Relaxed structures: Pm-3m TiIr3(100) on I4/mmm PbF4(001)

5 cells of TiIr3(100) on 4 of PbF4(001), with [02-1] along [100]; the film is strained by −0.3% and −0.3% in the plane and +0.3% along its normal. The learned potential PET-MAD placed the film on the substrate, for up to three pairs of terminations. DFT then relaxed up to 6 Å on each side of the interface, with the rest of the substrate held and the rest of the film rigid, and the same atoms of each slab alone.

The interface (80 F, 45 Ir, 20 Pb and 15 Ti atoms), relaxed in r2SCAN+rVV10:
160
Lattice="8.5613 0 0 0 8.5613 0 0 0 44.8" pbc="T T F"
F 4.27 0.003 6.933
F 8.551 0.003 6.933
F 4.27 4.284 6.933
F 8.551 4.284 6.933
F 4.274 2.141 8.848
F 8.554 2.141 8.848
F 2.136 4.276 8.848
F 6.417 4.276 8.848
F 4.274 6.421 8.848
F 8.554 6.421 8.848
F 2.136 8.557 8.848
F 6.417 8.557 8.848
Pb 4.277 0.001 8.889
Pb 8.557 0.001 8.889
Pb 4.277 4.282 8.889
Pb 8.557 4.282 8.889
F 0.001 0.005 10.859
F 4.282 0.005 10.859
F 2.142 2.143 10.911
F 6.422 2.143 10.911
F 0.001 4.285 10.859
F 4.282 4.285 10.859
F 2.142 6.423 10.911
F 6.422 6.423 10.911
F 2.14 0 12.884
F 6.421 0 12.884
F 0 2.14 12.884
Pb 2.14 2.14 12.884
F 4.281 2.14 12.884
Pb 6.421 2.14 12.884
F 2.14 4.281 12.884
F 6.421 4.281 12.884
F 0 6.421 12.884
Pb 2.14 6.421 12.884
F 4.281 6.421 12.884
Pb 6.421 6.421 12.884
F 0 0 14.748
F 4.281 0 14.748
F 0 4.281 14.748
F 4.281 4.281 14.748
F 2.14 2.14 14.865
F 6.421 2.14 14.865
F 2.14 6.421 14.865
F 6.421 6.421 14.865
Pb 0 0 16.729
F 2.14 0 16.729
Pb 4.281 0 16.729
F 6.421 0 16.729
F 0 2.14 16.729
F 4.281 2.14 16.729
Pb 0 4.281 16.729
F 2.14 4.281 16.729
Pb 4.281 4.281 16.729
F 6.421 4.281 16.729
F 0 6.421 16.729
F 4.281 6.421 16.729
F 2.14 2.14 18.593
F 6.421 2.14 18.593
F 2.14 6.421 18.593
F 6.421 6.421 18.593
F 0 0 18.71
F 4.281 0 18.71
F 0 4.281 18.71
F 4.281 4.281 18.71
F 2.14 0 20.575
F 6.421 0 20.575
F 0 2.14 20.575
Pb 2.14 2.14 20.575
F 4.281 2.14 20.575
Pb 6.421 2.14 20.575
F 2.14 4.281 20.575
F 6.421 4.281 20.575
F 0 6.421 20.575
Pb 2.14 6.421 20.575
F 4.281 6.421 20.575
Pb 6.421 6.421 20.575
F 0.071 4.216 22.242
F 0.012 0.038 22.411
F 4.365 8.39 22.354
F 2.091 1.999 22.574
F 6.321 2.199 22.576
F 2.088 6.372 22.576
F 6.444 6.37 22.583
F 3.403 4.052 23.686
Pb 1.03 4.476 24.092
Pb 4.701 0.836 24.165
Pb 0.452 0.245 24.362
Pb 5.277 5.201 24.423
F 7.022 0.208 24.933
F 2.447 0.384 24.861
F 0.445 2.243 24.915
F 7.471 4.591 24.873
F 0.638 6.802 24.851
F 4.717 7.304 25.049
F 3.637 5.023 26.406
F 0.495 0.101 26.748
F 6.153 2.863 26.705
F 0.973 4.61 26.794
F 6.202 5.854 26.839
F 4.245 0.735 26.861
Ir 6.164 4.303 28.313
Ir 1.019 6.069 28.343
Ir 1.896 0.106 28.399
Ir 7.908 0.952 28.406
Ir 5.323 1.822 28.359
Ir 2.733 2.641 28.394
Ir 0.18 3.453 28.375
Ir 3.592 5.175 28.355
Ir 7.075 6.959 28.367
Ir 4.479 7.785 28.352
Ir 5.314 6.052 30.137
Ti 6.189 0.065 30.172
Ir 3.626 0.914 30.172
Ti 1.042 1.794 30.207
Ir 7.032 2.625 30.192
Ti 4.485 3.493 30.19
Ir 1.91 4.359 30.189
Ti 7.881 5.206 30.178
Ti 2.759 6.925 30.151
Ir 0.2 7.78 30.19
Ir 2.762 2.641 32.133
Ir 6.18 4.354 32.149
Ir 3.615 5.212 32.131
Ir 1.049 6.069 32.132
Ir 7.035 6.915 32.129
Ir 4.472 7.78 32.135
Ir 1.906 0.069 32.164
Ir 7.898 0.931 32.157
Ir 5.325 1.784 32.158
Ir 0.196 3.504 32.15
Ti 6.183 0.075 33.999
Ti 1.046 1.787 33.999
Ti 4.47 3.5 33.999
Ti 7.895 5.212 33.999
Ti 2.758 6.924 33.999
Ir 3.616 0.929 34.059
Ir 7.041 2.641 34.059
Ir 1.904 4.353 34.059
Ir 5.329 6.065 34.059
Ir 0.192 7.778 34.059
Ir 1.907 0.072 35.986
Ir 7.898 0.928 35.984
Ir 5.332 1.784 35.986
Ir 2.761 2.641 35.984
Ir 0.195 3.496 35.986
Ir 6.186 4.353 35.984
Ir 3.619 5.209 35.986
Ir 1.049 6.065 35.984
Ir 7.044 6.921 35.986
Ir 4.474 7.778 35.984
Ti 6.187 0.076 37.783
Ti 1.05 1.788 37.783
Ti 4.474 3.5 37.783
Ti 7.899 5.213 37.783
Ti 2.762 6.925 37.783
Ir 3.62 0.927 37.889
Ir 7.045 2.639 37.889
Ir 1.908 4.351 37.889
Ir 5.332 6.064 37.889
Ir 0.196 7.776 37.889

The strained slab of Pm-3m TiIr3(100) alone (45 Ir and 15 Ti atoms), relaxed in r2SCAN+rVV10:
60
Lattice="8.5613 0 0 0 8.5613 0 0 0 23.04" pbc="T T F"
Ir 1.903 0.046 6.755
Ir 7.896 0.901 6.756
Ir 5.327 1.759 6.755
Ir 2.759 2.613 6.756
Ir 0.191 3.471 6.755
Ir 6.184 4.325 6.756
Ir 3.615 5.183 6.755
Ir 1.047 6.038 6.756
Ir 7.039 6.896 6.755
Ir 4.471 7.75 6.756
Ti 6.183 0.046 8.573
Ir 3.616 0.902 8.587
Ti 1.047 1.758 8.573
Ir 7.04 2.614 8.587
Ti 4.471 3.471 8.573
Ir 1.903 4.326 8.587
Ti 7.896 5.183 8.573
Ir 5.328 6.039 8.587
Ti 2.759 6.895 8.573
Ir 0.191 7.751 8.587
Ir 1.903 0.046 10.528
Ir 7.896 0.902 10.527
Ir 5.327 1.758 10.528
Ir 2.759 2.614 10.527
Ir 0.19 3.47 10.528
Ir 6.184 4.326 10.527
Ir 3.615 5.183 10.528
Ir 1.047 6.039 10.527
Ir 7.039 6.895 10.528
Ir 4.471 7.751 10.527
Ti 6.182 0.048 12.393
Ti 1.045 1.76 12.393
Ti 4.469 3.472 12.393
Ti 7.894 5.184 12.393
Ti 2.757 6.897 12.393
Ir 3.615 0.901 12.453
Ir 7.04 2.613 12.453
Ir 1.903 4.326 12.453
Ir 5.328 6.038 12.453
Ir 0.191 7.75 12.453
Ir 1.906 0.044 14.381
Ir 7.897 0.901 14.379
Ir 5.331 1.757 14.381
Ir 2.76 2.613 14.379
Ir 0.194 3.469 14.381
Ir 6.185 4.325 14.379
Ir 3.619 5.181 14.381
Ir 1.048 6.038 14.379
Ir 7.043 6.893 14.381
Ir 4.473 7.75 14.379
Ti 6.186 0.048 16.177
Ti 1.049 1.761 16.177
Ti 4.473 3.473 16.177
Ti 7.898 5.185 16.177
Ti 2.761 6.897 16.177
Ir 3.619 0.899 16.284
Ir 7.044 2.612 16.284
Ir 1.907 4.324 16.284
Ir 5.331 6.036 16.284
Ir 0.195 7.749 16.284
